Relaxed structures from a DFT study of one N2 molecule in amorphous Si2N2O

They can include metastable forms, forms that only their symmetry keeps from distorting, and reference structures, such as a clean host or a free molecule. Many lattices were held, and may come from another functional. Learned potentials proposed many of the starting structures, and made any amorphous part.

A cell of the film with one added N2 (46 N, 22 O and 44 Si atoms), relaxed in r2SCAN+rVV10:
112
Lattice="11.3373 0.2535 -0.1666 0.2492 10.9846 -0.1479 -0.1631 -0.1485 10.6137" pbc="T T T"
Si 9.501 6.397 0.123
N 3.447 2.317 0.207
N 6.583 4.719 0.203
O 6.666 9.061 0.22
N 10.9 9.661 0.285
N 3.724 10.627 0.276
Si 7.105 1.425 0.35
Si 10.721 4.336 0.363
Si 0.141 1.735 0.702
N 8.375 0.274 0.853
N 11.039 5.905 0.895
N 4.183 8.084 0.937
N 1.002 0.537 1.441
O 8.636 6.826 1.391
Si 2.991 5.064 1.478
Si 5.702 8.762 1.494
N 10.728 3.119 1.571
Si 6.145 4.052 1.637
Si 0.586 9.952 1.641
Si 2.826 10.974 1.636
N 6.379 2.242 1.666
Si 3.497 2.729 1.899
N 4.435 4.2 2.045
N 2.026 3.654 2.063
N 2.203 6.439 2.211
N 2.133 9.403 2.172
Si 3.072 7.933 2.291
Si 8.913 10.804 2.344
O 6.405 7.585 2.355
Si 0.483 6.142 2.513
Si 7.994 7.565 2.639
N 3.463 1.191 2.67
N 5.642 9.967 2.736
Si 0.572 3.331 2.925
O 11.238 7.835 2.868
N 8.758 9.131 2.857
N 10.781 10.623 2.862
Si 6.915 2.286 3.3
N 7.075 4.034 3.267
N 8.196 1.088 3.533
Si 10.328 8.989 3.538
Si 4.681 0.44 3.59
N 0.108 4.828 3.649
O 4.022 7.91 3.653
O 0.627 1.965 3.812
N 8.166 6.686 4.067
Si 5.09 9.048 4.192
Si -0.049 0.57 4.302
N 5.642 1.637 4.316
Si 7.685 5.042 4.53
N 4.154 10.433 4.596
O 1.409 10.681 4.747
Si 10.744 5.046 5.075
O 10.462 9.016 5.125
Si 8.481 1.16 5.262
N 10.198 1.302 5.354
N 9.122 4.541 5.435
N 6.338 8.625 5.381
Si 7.432 7.278 5.521
Si 2.815 10.856 5.508
O 11.036 6.539 5.633
N 7.587 2.587 5.788
N 6.668 5.741 5.857
Si 6.162 1.627 5.979
O 0.262 3.554 5.961
N 7.323 0.22 6.133
O 2.73 1.439 6.121
Si 10.402 7.88 6.334
Si 10.938 2.457 6.402
Si 6.784 9.845 6.605
N 8.697 7.705 6.672
Si 8.439 3.65 6.841
O 2.834 9.794 6.756
O 5.358 10.585 6.898
O 5.06 2.29 6.972
Si 3.49 2.049 7.451
Si 6.313 5.464 7.543
N 9.75 2.848 7.595
O 0.535 1.45 7.712
N 11.34 8.276 7.68
Si 4.033 10.197 7.767
O 4.764 5.282 8.008
N 10.487 5.446 7.979
N 7.376 4.228 8.057
O 2.414 6.351 8.099
N 7.247 9.335 8.193
N 2.831 3.425 8.255
Si 8.048 7.805 8.289
O 6.784 6.791 8.358
N 0.188 4.952 8.466
N 3.403 0.75 8.571
Si 10.818 2.169 8.725
Si 3.301 5.082 8.653
Si 1.382 7.46 8.685
O 9.67 9.881 8.794
N 4.66 9.143 8.937
O 2.236 8.711 9.298
Si 10.586 8.499 9.367
N 9.197 7.445 9.519
Si 6.192 9.74 9.457
Si 7.562 3.939 9.797
O 7.692 2.293 9.942
Si 2.29 3.227 9.893
N 10.296 1.177 9.966
O 0.506 7.186 10.03
N 5.729 0.417 10.1
N 0.497 2.866 10.104
Si 4.015 0.787 10.153
N 9.13 4.603 10.19
Si 3.543 8.924 10.202
Si 9.722 10.714 10.17
N 2.76 4.842 10.336

A cell of the film with one added N2 (46 N, 22 O and 44 Si atoms), relaxed in r2SCAN+rVV10:
112
Lattice="11.3373 0.2535 -0.1666 0.2492 10.9846 -0.1479 -0.1631 -0.1485 10.6137" pbc="T T T"
Si 9.557 6.427 0.046
N 3.489 2.326 0.148
N 6.667 4.755 0.156
O 6.711 9.083 0.158
N 10.957 9.694 0.212
N 3.733 10.629 0.19
Si 7.152 1.453 0.287
Si 10.788 4.38 0.283
Si 0.187 1.772 0.645
N 8.428 0.308 0.794
N 11.075 5.932 0.86
N 4.236 8.101 0.883
O 8.685 6.845 1.321
N 1.042 0.569 1.389
Si 3.037 5.087 1.411
Si 5.753 8.783 1.435
N 10.779 3.165 1.502
N 6.43 2.269 1.604
Si 6.202 4.079 1.576
Si 0.628 9.979 1.585
Si 2.867 10.993 1.568
Si 3.546 2.75 1.838
N 2.078 3.68 2.012
N 4.487 4.224 1.969
N 2.248 6.463 2.143
N 2.175 9.426 2.112
Si 3.118 7.956 2.23
O 6.457 7.607 2.295
Si 8.962 10.83 2.287
Si 0.528 6.169 2.466
N 3.516 1.207 2.598
Si 8.047 7.583 2.571
N 5.691 9.99 2.674
O 11.292 7.865 2.822
N 8.807 9.153 2.793
N 10.823 10.649 2.812
Si 0.613 3.367 2.869
Si 6.962 2.307 3.238
N 7.122 4.055 3.211
Si 4.728 0.462 3.531
N 8.247 1.116 3.479
Si 10.371 9.011 3.489
N 0.158 4.862 3.61
O 4.071 7.932 3.59
O 0.661 1.998 3.754
N 8.213 6.708 4.006
Si 5.136 9.071 4.128
Si -0.008 0.603 4.252
N 5.691 1.66 4.258
Si 7.735 5.066 4.469
N 4.195 10.452 4.53
O 1.447 10.705 4.688
Si 10.803 5.069 5.047
N 3.563 4.505 5.099
N 2.988 5.457 5.098
O 10.494 9.011 5.076
Si 8.529 1.191 5.21
N 10.245 1.342 5.312
N 6.382 8.648 5.317
N 9.171 4.574 5.38
Si 2.856 10.868 5.446
Si 7.469 7.298 5.456
N 7.64 2.613 5.75
O 11.087 6.529 5.668
N 6.702 5.761 5.79
Si 6.212 1.654 5.923
O 0.336 3.588 5.918
N 7.37 0.243 6.071
O 2.772 1.449 6.059
Si 10.431 7.886 6.299
Si 10.993 2.503 6.355
Si 6.826 9.869 6.54
N 8.725 7.71 6.618
O 2.876 9.805 6.694
Si 8.488 3.699 6.787
O 5.399 10.603 6.829
O 5.107 2.301 6.922
Si 3.535 2.055 7.386
N 9.831 2.964 7.549
Si 6.333 5.491 7.477
N 11.363 8.305 7.636
O 0.572 1.477 7.664
Si 4.078 10.209 7.7
O 4.771 5.33 7.934
N 7.407 4.265 7.996
O 2.3 6.227 8
N 7.284 9.36 8.129
N 2.868 3.419 8.196
Si 8.066 7.823 8.228
O 6.791 6.822 8.291
N 3.445 0.759 8.506
Si 3.314 5.075 8.575
Si 1.364 7.389 8.63
Si 10.87 2.236 8.673
O 9.702 9.922 8.735
N 4.701 9.163 8.874
O 2.302 8.578 9.242
Si 10.603 8.525 9.3
Si 6.233 9.763 9.397
N 9.21 7.478 9.454
Si 7.628 3.975 9.731
Si 2.34 3.238 9.836
N 10.346 1.226 9.902
O 7.736 2.323 9.875
N 5.768 0.437 10.049
N 0.549 2.923 10.037
O 0.475 7.147 9.965
Si 4.049 0.792 10.089
N 9.214 4.643 10.072
Si 3.583 8.912 10.135
Si 9.776 10.756 10.106
N 2.805 4.856 10.269

A cell of the film with one added N2 (46 N, 22 O and 44 Si atoms), relaxed in r2SCAN+rVV10:
112
Lattice="11.3373 0.2535 -0.1666 0.2492 10.9846 -0.1479 -0.1631 -0.1485 10.6137" pbc="T T T"
Si 9.506 6.389 0.127
N 6.635 4.582 0.219
N 3.445 2.322 0.268
O 6.652 9.108 0.307
N 10.921 9.652 0.306
N 3.673 10.656 0.322
Si 7.124 1.411 0.381
Si 10.751 4.351 0.378
Si 0.137 1.745 0.744
N 8.4 0.274 0.89
N 11.004 5.905 0.976
N 4.161 8.201 1.093
O 8.565 6.808 1.355
N 0.983 0.549 1.502
Si 2.974 5.061 1.542
N 10.737 3.143 1.602
Si 5.703 8.82 1.597
N 6.399 2.205 1.713
Si 6.167 3.995 1.684
Si 0.576 9.955 1.688
Si 2.808 10.991 1.708
Si 3.5 2.732 1.956
N 4.457 4.204 2.074
N 2.04 3.656 2.155
N 2.205 6.452 2.278
N 2.107 9.427 2.264
O 6.404 7.617 2.431
Si 3.056 7.964 2.402
Si 8.93 10.795 2.381
Si 0.483 6.143 2.572
Si 8.006 7.561 2.638
N 3.464 1.199 2.737
N 5.67 10.004 2.837
O 11.245 7.836 2.919
N 8.774 9.119 2.871
N 10.778 10.617 2.915
Si 0.567 3.337 2.978
Si 6.948 2.263 3.348
N 7.132 4.01 3.272
N 8.214 1.064 3.588
Si 10.327 8.978 3.588
Si 4.683 0.462 3.669
N 0.123 4.836 3.713
O 4.009 7.935 3.76
O 0.602 1.968 3.859
N 8.234 6.687 4.062
Si 5.096 9.066 4.272
Si -0.048 0.566 4.356
N 5.66 1.66 4.371
Si 7.757 5.038 4.509
N 4.162 10.453 4.676
O 1.416 10.694 4.807
Si 10.8 5.037 5.152
O 10.473 8.984 5.172
Si 8.5 1.138 5.319
N 10.214 1.299 5.423
N 6.358 8.611 5.428
N 9.169 4.532 5.45
Si 7.465 7.267 5.515
Si 2.815 10.871 5.582
N 7.627 2.573 5.83
N 6.714 5.71 5.787
O 11.076 6.497 5.779
Si 6.191 1.633 6.031
O 0.326 3.551 6.02
N 7.328 0.21 6.193
O 2.739 1.456 6.183
Si 10.42 7.86 6.397
Si 10.981 2.464 6.452
N 8.707 7.688 6.691
Si 6.784 9.828 6.661
O 2.822 9.806 6.829
Si 8.486 3.658 6.85
O 5.089 2.263 7.035
O 5.357 10.552 6.963
Si 6.303 5.398 7.431
Si 3.512 2.059 7.512
N 9.815 2.932 7.639
O 4.726 5.135 7.719
N 11.348 8.282 7.736
O 0.55 1.438 7.768
Si 4.03 10.199 7.833
N 7.392 4.217 8.047
O 2.329 6.239 8.122
O 6.752 6.749 8.237
N 7.226 9.299 8.25
N 2.872 3.427 8.332
Si 8.019 7.767 8.288
N 3.41 0.756 8.624
Si 3.378 5.108 8.704
Si 10.843 2.2 8.77
Si 1.344 7.358 8.752
O 9.656 9.879 8.829
N 4.634 9.155 9.023
Si 10.558 8.479 9.386
O 2.231 8.562 9.425
N 9.157 7.427 9.522
Si 6.181 9.743 9.516
Si 7.626 3.892 9.77
N 4.598 6.292 9.782
O 7.731 2.249 9.945
Si 2.295 3.231 9.942
N 10.313 1.184 9.994
N 5.726 0.423 10.145
N 0.501 2.892 10.138
O 0.411 7.08 10.052
Si 4.007 0.795 10.208
N 9.179 4.602 10.153
Si 9.743 10.716 10.197
Si 3.514 8.938 10.295
N 2.689 4.826 10.41
N 5.512 6.418 10.421
